Relaxed crystal structures

CoAl15Sn8O32 (P1), relaxed in r2SCAN:
{"group": "P1", "cell": {"a": 9.728, "b": 10.716, "c": 9.735, "alpha": 75.79, "beta": 62.48, "gamma": 104.41}, "sites": [["Co", "1a", 0.9028, 0.3383, 0.0526], ["Al", "1a", 0.6097, 0.1668, 0.4427], ["Al", "1a", 0.6927, 0.3322, 0.8583], ["Al", "1a", 0.8086, 0.1701, 0.6379], ["Al", "1a", 0.3886, 0.3281, 0.5589], ["Al", "1a", 0.113, 0.1673, 0.9411], ["Al", "1a", 0.1923, 0.3296, 0.3601], ["Al", "1a", 0.31, 0.1706, 0.1368], ["Al", "1a", 0.887, 0.8299, 0.0587], ["Al", "1a", 0.6108, 0.6701, 0.4418], ["Al", "1a", 0.6925, 0.8302, 0.8612], ["Al", "1a", 0.8088, 0.6729, 0.636], ["Al", "1a", 0.3859, 0.8276, 0.5587], ["Al", "1a", 0.1148, 0.6778, 0.9407], ["Al", "1a", 0.1931, 0.8301, 0.3603], ["Al", "1a", 0.3094, 0.67, 0.1388], ["Sn", "1a", 0.1111, 0.4477, 0.6366], ["Sn", "1a", 0.4106, 0.0509, 0.8411], ["Sn", "1a", 0.6091, 0.4442, 0.144], ["Sn", "1a", 0.9095, 0.0509, 0.3405], ["Sn", "1a", 0.1133, 0.9511, 0.6357], ["Sn", "1a", 0.4113, 0.5516, 0.8403], ["Sn", "1a", 0.6118, 0.9499, 0.1393], ["Sn", "1a", 0.9084, 0.5533, 0.3413], ["O", "1a", 0.4477, -0.0027, 0.5491], ["O", "1a", 0.7041, 0.0002, 0.7976], ["O", "1a", 0.7082, 0.3167, 0.0368], ["O", "1a", 0.6457, 0.1812, 0.6038], ["O", "1a", 0.05, 0.3003, 0.8803], ["O", "1a", 0.3059, 0.1943, 0.7606], ["O", "1a", 0.8579, 0.3031, 0.7068], ["O", "1a", 0.4894, 0.199, 0.9419], ["O", "1a", 0.9493, -0.0011, 0.0498], ["O", "1a", 0.2084, 0.0011, 0.2959], ["O", "1a", 0.2159, 0.3163, 0.5336], ["O", "1a", 0.1472, 0.1821, 0.1026], ["O", "1a", 0.5408, 0.2996, 0.3935], ["O", "1a", 0.8038, 0.1898, 0.2679], ["O", "1a", 0.3574, 0.3028, 0.207], ["O", "1a", 0.9889, 0.1975, 0.4447], ["O", "1a", 0.4552, 0.4982, 0.5469], ["O", "1a", 0.7026, 0.5012, 0.7911], ["O", "1a", 0.7119, 0.8152, 0.0375], ["O", "1a", 0.6457, 0.686, 0.6029], ["O", "1a", 0.0434, 0.807, 0.8913], ["O", "1a", 0.302, 0.6963, 0.7627], ["O", "1a", 0.8579, 0.803, 0.7084], ["O", "1a", 0.489, 0.6981, 0.9442], ["O", "1a", 0.9422, 0.5085, 0.0557], ["O", "1a", 0.2033, 0.4994, 0.2971], ["O", "1a", 0.2104, 0.8138, 0.5381], ["O", "1a", 0.1475, 0.6839, 0.1042], ["O", "1a", 0.5393, 0.8008, 0.3934], ["O", "1a", 0.8051, 0.6985, 0.2613], ["O", "1a", 0.3581, 0.8017, 0.209], ["O", "1a", 0.9887, 0.7007, 0.442]]}

Al16Sn7VO32 (Cm), relaxed in r2SCAN:
{"group": "Cm", "cell": {"a": 10.055, "b": 16.568, "c": 10.378, "beta": 116.37}, "sites": [["Al", "4b", 0, 0.0952, 0], ["Al", "4b", 0.0008, 0.4037, 0.9957], ["Al", "4b", 0.3173, 0.154, 0.6561], ["Al", "4b", 0.3174, 0.3553, 0.6621], ["Al", "4b", 0.321, 0.3493, 0.1511], ["Al", "4b", 0.3227, 0.1503, 0.1532], ["Al", "4b", 0.4914, 0.4019, 0.4965], ["Al", "4b", 0.4923, 0.097, 0.4964], ["Sn", "2a", 0.2016, 0, 0.3743], ["Sn", "2a", 0.2074, 0, 0.8662], ["Sn", "2a", 0.6993, 0, 0.3679], ["Sn", "4b", 0.1241, 0.2499, 0.777], ["Sn", "4b", 0.134, 0.2508, 0.2741], ["V", "2a", 0.7419, 0, 0.9013], ["O", "2a", 0.4343, 0, 0.5268], ["O", "2a", 0.4361, 0, 0.0172], ["O", "2a", 0.9295, 0, 0.5144], ["O", "2a", 0.9573, 0, 0.0453], ["O", "4b", 0.1763, 0.0967, 0.5225], ["O", "4b", 0.176, 0.4077, 0.5195], ["O", "4b", 0.181, 0.0954, 0.0146], ["O", "4b", 0.1829, 0.4076, 0.0143], ["O", "4b", 0.2516, 0.2495, 0.1488], ["O", "4b", 0.2526, 0.2543, 0.6621], ["O", "4b", 0.3498, 0.3981, 0.8271], ["O", "4b", 0.3576, 0.1157, 0.3231], ["O", "4b", 0.3579, 0.3796, 0.3239], ["O", "4b", 0.3608, 0.1184, 0.8263], ["O", "4b", 0.476, 0.1618, 0.6243], ["O", "4b", 0.4773, 0.3428, 0.6326], ["O", "4b", 0.4815, 0.3375, 0.1232], ["O", "4b", 0.4856, 0.1584, 0.1281]]}

Al15Sn8WO32 (P1), relaxed in r2SCAN:
{"group": "P1", "cell": {"a": 9.855, "b": 10.808, "c": 9.696, "alpha": 76.28, "beta": 62.2, "gamma": 104.6}, "sites": [["W", "1a", 0.9066, 0.3669, 0.0172], ["Al", "1a", 0.6007, 0.1709, 0.4358], ["Al", "1a", 0.68, 0.3328, 0.868], ["Al", "1a", 0.7952, 0.1679, 0.6425], ["Al", "1a", 0.368, 0.3283, 0.5775], ["Al", "1a", 0.1121, 0.155, 0.9631], ["Al", "1a", 0.1748, 0.3251, 0.378], ["Al", "1a", 0.3025, 0.1561, 0.1605], ["Al", "1a", 0.8891, 0.834, 0.0567], ["Al", "1a", 0.6121, 0.6689, 0.4402], ["Al", "1a", 0.6968, 0.8339, 0.8558], ["Al", "1a", 0.8087, 0.6739, 0.6379], ["Al", "1a", 0.392, 0.8304, 0.5518], ["Al", "1a", 0.1388, 0.7053, 0.9251], ["Al", "1a", 0.195, 0.8171, 0.3706], ["Al", "1a", 0.3127, 0.6669, 0.1363], ["Sn", "1a", 0.078, 0.4568, 0.6516], ["Sn", "1a", 0.4078, 0.0543, 0.8443], ["Sn", "1a", 0.5677, 0.4387, 0.174], ["Sn", "1a", 0.8861, 0.0532, 0.3491], ["Sn", "1a", 0.1276, 0.9586, 0.6167], ["Sn", "1a", 0.4155, 0.5563, 0.8357], ["Sn", "1a", 0.6125, 0.9474, 0.1368], ["Sn", "1a", 0.9128, 0.5595, 0.3392], ["O", "1a", 0.4438, 0.0026, 0.5307], ["O", "1a", 0.6984, -0.0001, 0.8008], ["O", "1a", 0.6783, 0.3124, 0.0614], ["O", "1a", 0.6372, 0.1753, 0.6011], ["O", "1a", 0.0708, 0.3003, 0.9209], ["O", "1a", 0.2998, 0.1914, 0.7719], ["O", "1a", 0.8365, 0.3014, 0.7113], ["O", "1a", 0.4798, 0.1977, 0.9542], ["O", "1a", 0.9383, -0.0022, 0.0618], ["O", "1a", 0.2227, -0.0092, 0.3151], ["O", "1a", 0.1956, 0.3168, 0.5541], ["O", "1a", 0.1385, 0.1536, 0.1314], ["O", "1a", 0.5203, 0.2986, 0.409], ["O", "1a", 0.7929, 0.1948, 0.2518], ["O", "1a", 0.3375, 0.2887, 0.2337], ["O", "1a", 0.9763, 0.1982, 0.4503], ["O", "1a", 0.456, 0.499, 0.5528], ["O", "1a", 0.703, 0.5036, 0.7943], ["O", "1a", 0.7189, 0.8186, 0.031], ["O", "1a", 0.6515, 0.686, 0.5987], ["O", "1a", 0.0601, 0.827, 0.8868], ["O", "1a", 0.323, 0.7136, 0.7565], ["O", "1a", 0.8614, 0.8072, 0.7028], ["O", "1a", 0.4954, 0.7012, 0.9404], ["O", "1a", 0.9696, 0.543, 0.0008], ["O", "1a", 0.205, 0.4944, 0.2817], ["O", "1a", 0.2047, 0.799, 0.5529], ["O", "1a", 0.1518, 0.6862, 0.1031], ["O", "1a", 0.5441, 0.8003, 0.3896], ["O", "1a", 0.8065, 0.6985, 0.2577], ["O", "1a", 0.3588, 0.7937, 0.2129], ["O", "1a", 0.9893, 0.6995, 0.4432]]}

CuAl15Sn8O32 (P1), relaxed in r2SCAN:
{"group": "P1", "cell": {"a": 9.707, "b": 10.497, "c": 9.745, "alpha": 76.68, "beta": 62.3, "gamma": 103.98}, "sites": [["Cu", "1a", 0.913, 0.344, 0.0393], ["Al", "1a", 0.6207, 0.163, 0.4385], ["Al", "1a", 0.6945, 0.3353, 0.8512], ["Al", "1a", 0.8168, 0.1714, 0.6295], ["Al", "1a", 0.3936, 0.3233, 0.558], ["Al", "1a", 0.124, 0.1697, 0.9338], ["Al", "1a", 0.2015, 0.3288, 0.3555], ["Al", "1a", 0.3208, 0.1755, 0.1254], ["Al", "1a", 0.8837, 0.8318, 0.0726], ["Al", "1a", 0.6059, 0.6677, 0.4493], ["Al", "1a", 0.6891, 0.8313, 0.8691], ["Al", "1a", 0.8043, 0.674, 0.635], ["Al", "1a", 0.3749, 0.8239, 0.5683], ["Al", "1a", 0.1028, 0.6711, 0.9508], ["Al", "1a", 0.1805, 0.8327, 0.3627], ["Al", "1a", 0.3045, 0.6688, 0.1419], ["Sn", "1a", 0.1082, 0.4437, 0.6452], ["Sn", "1a", 0.4243, 0.0395, 0.8276], ["Sn", "1a", 0.6257, 0.4532, 0.1469], ["Sn", "1a", 0.9422, 0.0606, 0.3089], ["Sn", "1a", 0.0957, 0.9495, 0.6574], ["Sn", "1a", 0.4193, 0.5468, 0.8402], ["Sn", "1a", 0.5908, 0.949, 0.161], ["Sn", "1a", 0.904, 0.539, 0.3336], ["O", "1a", 0.4529, -0.0054, 0.5595], ["O", "1a", 0.7039, 0.0023, 0.7906], ["O", "1a", 0.7263, 0.3356, 0.0159], ["O", "1a", 0.6548, 0.1851, 0.5972], ["O", "1a", 0.0461, 0.2875, 0.8716], ["O", "1a", 0.3085, 0.1851, 0.756], ["O", "1a", 0.8639, 0.3077, 0.6983], ["O", "1a", 0.4971, 0.1921, 0.9403], ["O", "1a", 0.9628, -0.0028, 0.0796], ["O", "1a", 0.1815, 0.0018, 0.2847], ["O", "1a", 0.2255, 0.3191, 0.5269], ["O", "1a", 0.1664, 0.2051, 0.0847], ["O", "1a", 0.5499, 0.2972, 0.3892], ["O", "1a", 0.8106, 0.1753, 0.2684], ["O", "1a", 0.3673, 0.2993, 0.2063], ["O", "1a", 0.9978, 0.1907, 0.44], ["O", "1a", 0.46, 0.4917, 0.5595], ["O", "1a", 0.6826, 0.499, 0.7846], ["O", "1a", 0.7194, 0.8334, 0.0373], ["O", "1a", 0.6441, 0.7005, 0.6031], ["O", "1a", 0.0359, 0.808, 0.9001], ["O", "1a", 0.2836, 0.689, 0.7683], ["O", "1a", 0.8536, 0.7981, 0.7193], ["O", "1a", 0.4886, 0.6984, 0.9514], ["O", "1a", 0.9191, 0.5078, 0.0881], ["O", "1a", 0.2012, 0.4963, 0.2928], ["O", "1a", 0.2127, 0.8313, 0.5296], ["O", "1a", 0.1445, 0.6855, 0.1068], ["O", "1a", 0.5266, 0.7947, 0.4003], ["O", "1a", 0.7966, 0.6946, 0.2684], ["O", "1a", 0.3515, 0.8044, 0.2139], ["O", "1a", 0.9828, 0.699, 0.4472]]}

Al15Sn8TcO32 (P1), relaxed in r2SCAN:
{"group": "P1", "cell": {"a": 9.729, "b": 10.917, "c": 9.752, "alpha": 75.38, "beta": 62.43, "gamma": 105.48}, "sites": [["Tc", "1a", 0.9443, 0.3643, 0.016], ["Al", "1a", 0.6171, 0.1695, 0.437], ["Al", "1a", 0.7005, 0.3383, 0.8465], ["Al", "1a", 0.8136, 0.1722, 0.6339], ["Al", "1a", 0.3909, 0.3222, 0.5565], ["Al", "1a", 0.113, 0.155, 0.9411], ["Al", "1a", 0.2018, 0.3299, 0.3506], ["Al", "1a", 0.3134, 0.1702, 0.1342], ["Al", "1a", 0.8792, 0.8255, 0.0626], ["Al", "1a", 0.5994, 0.6644, 0.4494], ["Al", "1a", 0.6919, 0.8328, 0.8597], ["Al", "1a", 0.8019, 0.6741, 0.6372], ["Al", "1a", 0.3819, 0.827, 0.5594], ["Al", "1a", 0.1063, 0.6837, 0.9508], ["Al", "1a", 0.1912, 0.8306, 0.3608], ["Al", "1a", 0.3054, 0.67, 0.1461], ["Sn", "1a", 0.1263, 0.4454, 0.62], ["Sn", "1a", 0.4121, 0.0498, 0.8442], ["Sn", "1a", 0.6252, 0.4535, 0.1355], ["Sn", "1a", 0.9049, 0.0521, 0.3432], ["Sn", "1a", 0.1176, 0.9531, 0.6263], ["Sn", "1a", 0.3945, 0.5584, 0.8523], ["Sn", "1a", 0.6169, 0.9494, 0.1384], ["Sn", "1a", 0.8932, 0.5515, 0.349], ["O", "1a", 0.4547, -0.0015, 0.537], ["O", "1a", 0.7093, 0.0024, 0.7968], ["O", "1a", 0.7312, 0.3343, 0.0153], ["O", "1a", 0.6481, 0.1785, 0.6025], ["O", "1a", 0.0514, 0.2789, 0.8666], ["O", "1a", 0.3083, 0.1854, 0.7584], ["O", "1a", 0.8637, 0.3077, 0.6964], ["O", "1a", 0.495, 0.1984, 0.939], ["O", "1a", 0.9388, -0.0103, 0.0607], ["O", "1a", 0.2148, 0.0022, 0.2976], ["O", "1a", 0.2217, 0.3108, 0.526], ["O", "1a", 0.1499, 0.1764, 0.0986], ["O", "1a", 0.5487, 0.3005, 0.3887], ["O", "1a", 0.8184, 0.1984, 0.264], ["O", "1a", 0.3641, 0.3043, 0.1965], ["O", "1a", 0.9933, 0.1986, 0.4395], ["O", "1a", 0.4476, 0.4896, 0.5507], ["O", "1a", 0.7001, 0.5009, 0.7871], ["O", "1a", 0.7055, 0.8124, 0.0398], ["O", "1a", 0.6321, 0.682, 0.6114], ["O", "1a", 0.0426, 0.8121, 0.8932], ["O", "1a", 0.2917, 0.6989, 0.7708], ["O", "1a", 0.853, 0.8029, 0.7085], ["O", "1a", 0.483, 0.7017, 0.9443], ["O", "1a", 0.9181, 0.518, 0.0808], ["O", "1a", 0.2116, 0.4981, 0.2989], ["O", "1a", 0.2041, 0.8105, 0.542], ["O", "1a", 0.1431, 0.6823, 0.1129], ["O", "1a", 0.5302, 0.7933, 0.4], ["O", "1a", 0.7951, 0.694, 0.2674], ["O", "1a", 0.3559, 0.8017, 0.2121], ["O", "1a", 0.9826, 0.7059, 0.4404]]}

Al15Sn8NbO32 (P1), relaxed in r2SCAN:
{"group": "P1", "cell": {"a": 9.678, "b": 10.822, "c": 9.733, "alpha": 75.6, "beta": 62.78, "gamma": 104.71}, "sites": [["Nb", "1a", 0.93, 0.3414, 0.056], ["Al", "1a", 0.607, 0.1629, 0.4476], ["Al", "1a", 0.7024, 0.3331, 0.8559], ["Al", "1a", 0.8152, 0.1696, 0.6346], ["Al", "1a", 0.3973, 0.3281, 0.5519], ["Al", "1a", 0.1225, 0.164, 0.9313], ["Al", "1a", 0.2002, 0.3288, 0.3528], ["Al", "1a", 0.3152, 0.1752, 0.1281], ["Al", "1a", 0.8857, 0.8315, 0.0606], ["Al", "1a", 0.6064, 0.669, 0.4459], ["Al", "1a", 0.6899, 0.8298, 0.8629], ["Al", "1a", 0.8043, 0.6708, 0.6411], ["Al", "1a", 0.3823, 0.8283, 0.5594], ["Al", "1a", 0.1101, 0.6817, 0.943], ["Al", "1a", 0.1889, 0.8332, 0.3582], ["Al", "1a", 0.3048, 0.6676, 0.1444], ["Sn", "1a", 0.1242, 0.4493, 0.6193], ["Sn", "1a", 0.4174, 0.0491, 0.8426], ["Sn", "1a", 0.6276, 0.4569, 0.1297], ["Sn", "1a", 0.9205, 0.0408, 0.3429], ["Sn", "1a", 0.1137, 0.9528, 0.6385], ["Sn", "1a", 0.3981, 0.5528, 0.8484], ["Sn", "1a", 0.6078, 0.9475, 0.1425], ["Sn", "1a", 0.9004, 0.5547, 0.3465], ["O", "1a", 0.4413, -0.0039, 0.5526], ["O", "1a", 0.7069, 0.0002, 0.7961], ["O", "1a", 0.7247, 0.3244, 0.0298], ["O", "1a", 0.6493, 0.1782, 0.6038], ["O", "1a", 0.0646, 0.2969, 0.8633], ["O", "1a", 0.3159, 0.1914, 0.7527], ["O", "1a", 0.8643, 0.3027, 0.702], ["O", "1a", 0.4972, 0.1998, 0.9387], ["O", "1a", 0.9525, -0.0009, 0.0498], ["O", "1a", 0.2033, 0.0025, 0.2845], ["O", "1a", 0.2235, 0.3139, 0.5265], ["O", "1a", 0.1493, 0.1882, 0.0949], ["O", "1a", 0.5536, 0.3026, 0.3873], ["O", "1a", 0.7991, 0.1764, 0.2783], ["O", "1a", 0.3623, 0.303, 0.1993], ["O", "1a", 0.9942, 0.1949, 0.4414], ["O", "1a", 0.4552, 0.4964, 0.5443], ["O", "1a", 0.7108, 0.5001, 0.7903], ["O", "1a", 0.7094, 0.8161, 0.0397], ["O", "1a", 0.6389, 0.6826, 0.6091], ["O", "1a", 0.0477, 0.8162, 0.8903], ["O", "1a", 0.2976, 0.6999, 0.7646], ["O", "1a", 0.8541, 0.8009, 0.7124], ["O", "1a", 0.4835, 0.6996, 0.947], ["O", "1a", 0.9244, 0.5254, 0.046], ["O", "1a", 0.2054, 0.4971, 0.3007], ["O", "1a", 0.209, 0.8192, 0.5342], ["O", "1a", 0.1417, 0.6797, 0.1093], ["O", "1a", 0.5353, 0.7995, 0.3972], ["O", "1a", 0.8025, 0.7008, 0.2636], ["O", "1a", 0.353, 0.8006, 0.2122], ["O", "1a", 0.9836, 0.7027, 0.4429]]}

MnAl15Sn8O32 (P1), relaxed in r2SCAN:
{"group": "P1", "cell": {"a": 9.733, "b": 10.674, "c": 9.682, "alpha": 76.4, "beta": 62.74, "gamma": 104.43}, "sites": [["Mn", "1a", 0.885, 0.3319, 0.0638], ["Al", "1a", 0.6063, 0.1661, 0.4469], ["Al", "1a", 0.6874, 0.3299, 0.8663], ["Al", "1a", 0.8057, 0.1679, 0.6441], ["Al", "1a", 0.3876, 0.3304, 0.562], ["Al", "1a", 0.1155, 0.1717, 0.943], ["Al", "1a", 0.1856, 0.3293, 0.3663], ["Al", "1a", 0.308, 0.169, 0.1418], ["Al", "1a", 0.8915, 0.8341, 0.0566], ["Al", "1a", 0.6159, 0.673, 0.438], ["Al", "1a", 0.6927, 0.8284, 0.8616], ["Al", "1a", 0.8111, 0.6708, 0.6374], ["Al", "1a", 0.3899, 0.8304, 0.5556], ["Al", "1a", 0.119, 0.6791, 0.9289], ["Al", "1a", 0.1936, 0.8284, 0.3604], ["Al", "1a", 0.3088, 0.6674, 0.1354], ["Sn", "1a", 0.107, 0.449, 0.6483], ["Sn", "1a", 0.4094, 0.0509, 0.8412], ["Sn", "1a", 0.596, 0.4468, 0.1528], ["Sn", "1a", 0.9098, 0.0463, 0.3423], ["Sn", "1a", 0.1142, 0.9525, 0.6366], ["Sn", "1a", 0.4148, 0.5513, 0.8328], ["Sn", "1a", 0.6092, 0.9491, 0.1386], ["Sn", "1a", 0.9138, 0.555, 0.3376], ["O", "1a", 0.4437, -0.0013, 0.5531], ["O", "1a", 0.7016, -0.0022, 0.8001], ["O", "1a", 0.6892, 0.3111, 0.0545], ["O", "1a", 0.6448, 0.1813, 0.6072], ["O", "1a", 0.0622, 0.3122, 0.8839], ["O", "1a", 0.3065, 0.1972, 0.7623], ["O", "1a", 0.8534, 0.298, 0.7199], ["O", "1a", 0.486, 0.1989, 0.9459], ["O", "1a", 0.9523, 0.0043, 0.0473], ["O", "1a", 0.208, -0.001, 0.296], ["O", "1a", 0.2141, 0.3197, 0.5376], ["O", "1a", 0.1451, 0.1817, 0.109], ["O", "1a", 0.5398, 0.3008, 0.3974], ["O", "1a", 0.7941, 0.1799, 0.2717], ["O", "1a", 0.3509, 0.3008, 0.2156], ["O", "1a", 0.9843, 0.1965, 0.4502], ["O", "1a", 0.4588, 0.5023, 0.546], ["O", "1a", 0.7057, 0.5008, 0.7926], ["O", "1a", 0.7151, 0.8166, 0.0365], ["O", "1a", 0.6509, 0.6862, 0.6008], ["O", "1a", 0.0497, 0.813, 0.888], ["O", "1a", 0.3117, 0.7009, 0.7558], ["O", "1a", 0.8601, 0.8025, 0.7091], ["O", "1a", 0.4907, 0.6962, 0.9439], ["O", "1a", 0.9529, 0.5175, 0.0087], ["O", "1a", 0.1979, 0.4989, 0.2956], ["O", "1a", 0.2127, 0.8143, 0.5372], ["O", "1a", 0.1462, 0.6786, 0.0988], ["O", "1a", 0.5442, 0.8042, 0.3901], ["O", "1a", 0.8101, 0.7022, 0.2579], ["O", "1a", 0.357, 0.7995, 0.2077], ["O", "1a", 0.9902, 0.698, 0.4424]]}

Al15Sn8MoO32 (P1), relaxed in r2SCAN:
{"group": "P1", "cell": {"a": 9.822, "b": 10.748, "c": 9.711, "alpha": 76.03, "beta": 62.39, "gamma": 104.18}, "sites": [["Mo", "1a", 0.8991, 0.3589, 0.0264], ["Al", "1a", 0.6047, 0.1691, 0.4385], ["Al", "1a", 0.6813, 0.3328, 0.8634], ["Al", "1a", 0.7999, 0.1688, 0.6409], ["Al", "1a", 0.3774, 0.3293, 0.5677], ["Al", "1a", 0.1145, 0.1612, 0.9496], ["Al", "1a", 0.178, 0.3283, 0.3707], ["Al", "1a", 0.3029, 0.1636, 0.1477], ["Al", "1a", 0.8884, 0.8332, 0.0577], ["Al", "1a", 0.6134, 0.6698, 0.4398], ["Al", "1a", 0.6944, 0.8319, 0.8587], ["Al", "1a", 0.8093, 0.6738, 0.6362], ["Al", "1a", 0.39, 0.8304, 0.5547], ["Al", "1a", 0.1322, 0.6975, 0.9311], ["Al", "1a", 0.194, 0.8241, 0.3649], ["Al", "1a", 0.3124, 0.6704, 0.136], ["Sn", "1a", 0.0861, 0.4481, 0.6591], ["Sn", "1a", 0.4108, 0.053, 0.8394], ["Sn", "1a", 0.5712, 0.4407, 0.1665], ["Sn", "1a", 0.897, 0.052, 0.3426], ["Sn", "1a", 0.1168, 0.954, 0.6278], ["Sn", "1a", 0.4174, 0.5547, 0.8349], ["Sn", "1a", 0.6081, 0.9469, 0.1408], ["Sn", "1a", 0.917, 0.5582, 0.3359], ["O", "1a", 0.4462, 0.0008, 0.5415], ["O", "1a", 0.6997, -0.0005, 0.7979], ["O", "1a", 0.678, 0.3116, 0.0564], ["O", "1a", 0.6418, 0.1803, 0.601], ["O", "1a", 0.0682, 0.3023, 0.8848], ["O", "1a", 0.3033, 0.1919, 0.7642], ["O", "1a", 0.8431, 0.2991, 0.7151], ["O", "1a", 0.4814, 0.1999, 0.9468], ["O", "1a", 0.9458, -0.0006, 0.056], ["O", "1a", 0.2139, -0.0042, 0.302], ["O", "1a", 0.2079, 0.3188, 0.5398], ["O", "1a", 0.1417, 0.1728, 0.1148], ["O", "1a", 0.5294, 0.2997, 0.4], ["O", "1a", 0.794, 0.1881, 0.2586], ["O", "1a", 0.3412, 0.2955, 0.2214], ["O", "1a", 0.9796, 0.199, 0.4481], ["O", "1a", 0.4601, 0.4989, 0.5496], ["O", "1a", 0.6984, 0.5029, 0.7928], ["O", "1a", 0.7168, 0.8187, 0.0335], ["O", "1a", 0.6505, 0.6885, 0.5992], ["O", "1a", 0.0522, 0.8192, 0.8872], ["O", "1a", 0.3142, 0.7068, 0.7588], ["O", "1a", 0.8594, 0.8039, 0.7072], ["O", "1a", 0.4934, 0.6997, 0.9428], ["O", "1a", 0.9638, 0.5297, 0.0353], ["O", "1a", 0.1995, 0.4982, 0.2857], ["O", "1a", 0.2096, 0.8086, 0.5435], ["O", "1a", 0.1546, 0.6948, 0.1017], ["O", "1a", 0.542, 0.8008, 0.3914], ["O", "1a", 0.8071, 0.6998, 0.2584], ["O", "1a", 0.3594, 0.7969, 0.213], ["O", "1a", 0.9903, 0.6988, 0.4448]]}

Al16CrSn7O32 (Cm), relaxed in r2SCAN:
{"group": "Cm", "cell": {"a": 10.058, "b": 16.545, "c": 10.305, "beta": 115.82}, "sites": [["Al", "4b", 0, 0.0938, 0], ["Al", "4b", 0.0013, 0.4044, 0.0079], ["Al", "4b", 0.0168, 0.0981, 0.5048], ["Al", "4b", 0.0173, 0.403, 0.5079], ["Al", "4b", 0.1812, 0.349, 0.8522], ["Al", "4b", 0.1816, 0.15, 0.8513], ["Al", "4b", 0.1919, 0.1424, 0.3363], ["Al", "4b", 0.1916, 0.3446, 0.3463], ["Cr", "2a", 0.26, 0, 0.0962], ["Sn", "2a", 0.3076, 0, 0.6337], ["Sn", "2a", 0.7925, 0, 0.1399], ["Sn", "2a", 0.8069, 0, 0.629], ["Sn", "4b", 0.3699, 0.249, 0.7285], ["Sn", "4b", 0.3898, 0.2499, 0.2254], ["O", "2a", 0.0294, 0, 0.9422], ["O", "2a", 0.079, 0, 0.4868], ["O", "2a", 0.5666, 0, 0.9843], ["O", "2a", 0.5761, 0, 0.4788], ["O", "4b", 0.0166, 0.3416, 0.8752], ["O", "4b", 0.0217, 0.1632, 0.8799], ["O", "4b", 0.0325, 0.1561, 0.367], ["O", "4b", 0.0356, 0.3361, 0.3826], ["O", "4b", 0.1423, 0.3824, 0.1758], ["O", "4b", 0.1481, 0.1202, 0.6782], ["O", "4b", 0.149, 0.3842, 0.6824], ["O", "4b", 0.157, 0.0962, 0.171], ["O", "4b", 0.2519, 0.2495, 0.8552], ["O", "4b", 0.254, 0.2441, 0.3342], ["O", "4b", 0.3182, 0.09, 0.9882], ["O", "4b", 0.3225, 0.4022, 0.993], ["O", "4b", 0.3325, 0.0918, 0.4811], ["O", "4b", 0.3327, 0.4015, 0.4786]]}

FeAl15Sn8O32 (P1), relaxed in r2SCAN:
{"group": "P1", "cell": {"a": 9.735, "b": 10.684, "c": 9.741, "alpha": 75.96, "beta": 62.47, "gamma": 104.29}, "sites": [["Fe", "1a", 0.8925, 0.3292, 0.0581], ["Al", "1a", 0.6087, 0.1666, 0.4465], ["Al", "1a", 0.6913, 0.3316, 0.8575], ["Al", "1a", 0.809, 0.1696, 0.6384], ["Al", "1a", 0.389, 0.3286, 0.5583], ["Al", "1a", 0.1158, 0.1692, 0.9391], ["Al", "1a", 0.1915, 0.3291, 0.3605], ["Al", "1a", 0.3102, 0.1709, 0.136], ["Al", "1a", 0.8878, 0.8311, 0.0585], ["Al", "1a", 0.6118, 0.6708, 0.4414], ["Al", "1a", 0.6919, 0.8296, 0.8622], ["Al", "1a", 0.8091, 0.6724, 0.6358], ["Al", "1a", 0.3858, 0.8281, 0.56], ["Al", "1a", 0.1138, 0.6756, 0.9414], ["Al", "1a", 0.192, 0.8301, 0.3611], ["Al", "1a", 0.309, 0.6698, 0.1387], ["Sn", "1a", 0.1121, 0.4495, 0.636], ["Sn", "1a", 0.411, 0.0496, 0.8407], ["Sn", "1a", 0.607, 0.4465, 0.1445], ["Sn", "1a", 0.9128, 0.0478, 0.3404], ["Sn", "1a", 0.1105, 0.9499, 0.64], ["Sn", "1a", 0.412, 0.5517, 0.839], ["Sn", "1a", 0.6083, 0.9482, 0.1423], ["Sn", "1a", 0.9099, 0.5529, 0.3374], ["O", "1a", 0.4475, -0.0027, 0.5529], ["O", "1a", 0.7035, -0.0002, 0.7974], ["O", "1a", 0.7052, 0.3158, 0.037], ["O", "1a", 0.646, 0.1823, 0.6056], ["O", "1a", 0.056, 0.3054, 0.8777], ["O", "1a", 0.3075, 0.195, 0.7591], ["O", "1a", 0.8582, 0.3025, 0.7082], ["O", "1a", 0.4888, 0.1987, 0.9417], ["O", "1a", 0.952, 0.0013, 0.0471], ["O", "1a", 0.2066, 0.001, 0.294], ["O", "1a", 0.2165, 0.3173, 0.5328], ["O", "1a", 0.1475, 0.1833, 0.1022], ["O", "1a", 0.5414, 0.2997, 0.3931], ["O", "1a", 0.8012, 0.187, 0.2724], ["O", "1a", 0.3571, 0.3023, 0.2077], ["O", "1a", 0.9888, 0.1963, 0.4455], ["O", "1a", 0.456, 0.4993, 0.5457], ["O", "1a", 0.7027, 0.5012, 0.7915], ["O", "1a", 0.7124, 0.8161, 0.0377], ["O", "1a", 0.6463, 0.6862, 0.6027], ["O", "1a", 0.0431, 0.8063, 0.8917], ["O", "1a", 0.3023, 0.6963, 0.7625], ["O", "1a", 0.8575, 0.8021, 0.7096], ["O", "1a", 0.489, 0.6978, 0.945], ["O", "1a", 0.9454, 0.5071, 0.0554], ["O", "1a", 0.2023, 0.4991, 0.2961], ["O", "1a", 0.2119, 0.8161, 0.537], ["O", "1a", 0.1486, 0.6859, 0.1032], ["O", "1a", 0.5394, 0.8016, 0.3939], ["O", "1a", 0.8058, 0.7, 0.2606], ["O", "1a", 0.3577, 0.801, 0.2105], ["O", "1a", 0.989, 0.7, 0.4427]]}
